Relaxed structures: Fm-3m Ca(111) on P-3m1 MgBr2(0001)

1 cell of Ca(111) on 1 of MgBr2(0001), with [1-10] along [11-20]; the film is strained by −2.7% and −2.7% in the plane and +0.5% along its normal. The learned potential PET-MAD placed the film on the substrate, for up to three pairs of terminations. DFT then relaxed up to 6 Å on each side of the interface, with the rest of the substrate held and the rest of the film rigid, and the same atoms of each slab alone.

The interface (Br6Ca4Mg3), relaxed in r2SCAN+rVV10:
13
Lattice="3.8236 0 0 -1.9118 3.3114 0 0 0 43.2" pbc="T T F"
Br 1.914 1.105 7.598
Mg 0 0.002 9.101
Br 0.003 2.209 10.596
Br 1.912 1.104 13.856
Mg 0 0 15.354
Br 0 2.208 16.851
Br 1.916 1.096 19.953
Mg 1.916 3.304 21.442
Br 0.004 2.199 22.947
Ca 0.042 2.174 26.425
Ca 1.949 1.074 29.522
Ca 1.916 3.302 32.713
Ca 0.001 2.207 35.883

The strained slab of Fm-3m Ca(111) alone (Ca4), relaxed in r2SCAN+rVV10:
4
Lattice="3.8236 0 0 -1.9118 3.3114 0 0 0 23.04" pbc="T T F"
Ca 0.039 2.186 6.756
Ca 1.943 1.086 9.904
Ca -1.881 3.287 13.115
Ca 0.028 2.192 16.284
